Relaxed structures: P6222 NbGe2(0001) on Fm-3m Cu(100)

3 cells of NbGe2(0001) on 10 of Cu(100), with [11-20] along [011]; the film is strained by +1.8% and −2.0% in the plane and +0.3% along its normal. The learned potential PET-MAD placed the film on the substrate, for up to three pairs of terminations. DFT then relaxed up to 6 Å on each side of the interface, with the rest of the substrate held and the rest of the film rigid, and the same atoms of each slab alone.

The interface (70 Cu, 36 Ge and 18 Nb atoms), relaxed in r2SCAN+rVV10:
124
Lattice="-5.0479 0 0 -2.5239 -12.6197 0 0 0 38.4" pbc="T T F"
Cu -5.048 -10.097 7.197
Cu -2.524 -10.097 7.197
Cu -5.048 -7.573 7.197
Cu -2.524 -7.573 7.197
Cu -5.048 -5.049 7.197
Cu -2.524 -5.049 7.197
Cu -5.048 -2.525 7.197
Cu -2.524 -2.525 7.197
Cu -2.524 -0.001 7.197
Cu 0 -0.001 7.197
Cu -6.311 -11.359 8.915
Cu -3.787 -11.359 8.915
Cu -6.311 -8.835 8.915
Cu -3.787 -8.835 8.915
Cu -3.787 -6.311 8.915
Cu -1.263 -6.311 8.915
Cu -3.787 -3.787 8.915
Cu -1.263 -3.787 8.915
Cu -3.787 -1.263 8.915
Cu -1.263 -1.263 8.915
Cu -5.047 -10.095 10.693
Cu -2.523 -10.095 10.693
Cu -5.047 -7.571 10.693
Cu -2.523 -7.571 10.693
Cu -5.047 -5.047 10.693
Cu -2.523 -5.047 10.693
Cu -5.047 -2.523 10.693
Cu -2.523 -2.523 10.693
Cu -5.047 0.001 10.693
Cu -2.523 0.001 10.693
Cu -6.31 -11.358 12.447
Cu -3.786 -11.358 12.447
Cu -6.31 -8.834 12.447
Cu -3.786 -8.834 12.447
Cu -3.786 -6.31 12.447
Cu -1.262 -6.31 12.447
Cu -3.786 -3.786 12.447
Cu -1.262 -3.786 12.447
Cu -3.786 -1.262 12.447
Cu -1.262 -1.262 12.447
Cu -5.045 -10.093 14.226
Cu -2.528 -10.093 14.225
Cu -5.048 -7.572 14.207
Cu -2.524 -7.572 14.205
Cu -5.052 -5.051 14.226
Cu -2.521 -5.051 14.225
Cu -5.051 -2.506 14.224
Cu -2.522 -2.506 14.224
Cu -5.051 -0.018 14.224
Cu -2.522 -0.018 14.224
Cu -6.311 -11.382 15.958
Cu -3.786 -11.377 15.988
Cu -6.313 -8.8 15.968
Cu -3.786 -8.805 16.015
Cu -6.311 -6.34 16.015
Cu -3.784 -6.344 15.97
Cu -3.787 -3.764 15.958
Cu -1.263 -3.767 15.986
Cu -1.263 -1.262 16.048
Cu -3.788 -1.262 16.059
Cu -5.063 -10.084 17.677
Cu -2.515 -10.081 17.684
Cu -5.034 -5.063 17.679
Cu -2.532 -5.062 17.684
Cu -7.556 -12.59 17.826
Cu -5.057 -12.59 17.828
Cu -5.043 -2.556 17.826
Cu -2.544 -2.553 17.822
Cu -5.05 -7.574 17.875
Cu -2.526 -7.571 17.893
Ge -6.321 -11.118 19.653
Ge -3.778 -4.046 19.654
Ge -6.294 -8.425 19.79
Ge -3.808 -6.745 19.798
Ge -3.772 -12.523 19.909
Ge -1.281 -2.651 19.907
Nb -3.791 -9.652 19.965
Nb -1.262 -5.519 19.966
Nb -3.789 -1.273 20.01
Ge -3.827 -11.108 22.144
Nb -6.318 -9.709 22.14
Ge -3.761 -8.236 22.137
Ge -6.341 -6.934 22.137
Nb -3.785 -5.46 22.143
Ge -1.227 -4.062 22.145
Ge -6.279 -12.464 22.17
Ge -3.824 -2.705 22.169
Nb -1.266 -1.275 22.208
Nb -2.536 -11.791 24.417
Ge -5.052 -10.403 24.404
Ge -2.538 -8.97 24.392
Nb -5.051 -7.585 24.408
Ge -2.517 -6.2 24.392
Ge -5.052 -4.767 24.405
Nb -2.52 -3.379 24.417
Ge -5.038 -2.001 24.42
Ge -2.542 -0.549 24.42
Ge -3.812 -12.479 26.673
Ge -6.292 -11.105 26.674
Nb -3.79 -9.688 26.658
Ge -6.336 -8.272 26.673
Ge -3.768 -6.898 26.674
Nb -1.266 -5.482 26.658
Ge -3.812 -4.066 26.673
Ge -1.244 -2.692 26.674
Nb -3.79 -1.275 26.658
Ge -6.26 -12.496 28.93
Ge -3.843 -11.082 28.934
Nb -6.313 -9.686 28.918
Ge -3.736 -8.289 28.93
Ge -6.367 -6.875 28.934
Nb -3.789 -5.48 28.918
Ge -1.212 -4.083 28.93
Ge -3.843 -2.668 28.934
Nb -1.265 -1.273 28.918
Nb -2.524 -11.789 31.025
Nb -5.047 -7.582 31.025
Nb -2.524 -3.376 31.025
Ge -5.032 -10.365 31.267
Ge -2.548 -8.996 31.268
Ge -2.508 -6.159 31.267
Ge -5.072 -4.79 31.268
Ge -5.032 -1.952 31.267
Ge -2.548 -0.583 31.268

The strained slab of P6222 NbGe2(0001) alone (36 Ge and 18 Nb atoms), relaxed in r2SCAN+rVV10:
54
Lattice="-5.0479 0 0 -2.5239 -12.6197 0 0 0 25.6" pbc="T T F"
Ge -6.319 -10.659 6.829
Ge -1.292 -0.267 6.866
Ge -6.245 -8.183 6.981
Ge -1.407 -2.751 6.988
Ge -3.838 -6.891 7.081
Ge -3.733 -4.104 7.078
Nb -3.806 -9.683 7.266
Nb -1.259 -5.471 7.268
Nb -3.803 -1.286 7.271
Ge -6.294 -12.412 9.34
Ge -3.817 -11.184 9.334
Ge -3.755 -8.248 9.4
Ge -6.361 -6.93 9.404
Ge -1.217 -4.033 9.407
Ge -3.834 -2.724 9.398
Nb -6.315 -9.68 9.45
Nb -3.788 -5.486 9.48
Nb -1.275 -1.29 9.465
Ge -5.024 -10.415 11.64
Ge -2.565 -0.552 11.645
Nb -2.533 -11.794 11.678
Ge -2.539 -8.979 11.666
Nb -5.055 -7.586 11.681
Ge -2.515 -6.21 11.681
Ge -5.07 -4.763 11.68
Nb -2.53 -3.386 11.681
Ge -5.044 -1.993 11.669
Ge -3.816 -12.482 13.937
Ge -6.295 -11.108 13.938
Nb -3.793 -9.692 13.922
Ge -6.34 -8.275 13.937
Ge -3.772 -6.901 13.938
Nb -1.269 -5.485 13.922
Ge -3.816 -4.069 13.937
Ge -1.248 -2.695 13.938
Nb -3.793 -1.278 13.922
Ge -6.264 -12.499 16.194
Ge -3.846 -11.085 16.197
Nb -6.316 -9.69 16.182
Ge -3.74 -8.292 16.194
Ge -6.37 -6.878 16.197
Nb -3.792 -5.483 16.182
Ge -1.216 -4.086 16.194
Ge -3.846 -2.672 16.197
Nb -1.269 -1.276 16.182
Nb -2.527 -11.792 18.289
Nb -5.051 -7.585 18.289
Nb -2.527 -3.379 18.289
Ge -5.036 -10.369 18.531
Ge -2.552 -8.999 18.532
Ge -2.512 -6.162 18.531
Ge -5.076 -4.793 18.532
Ge -5.036 -1.956 18.531
Ge -2.552 -0.586 18.532
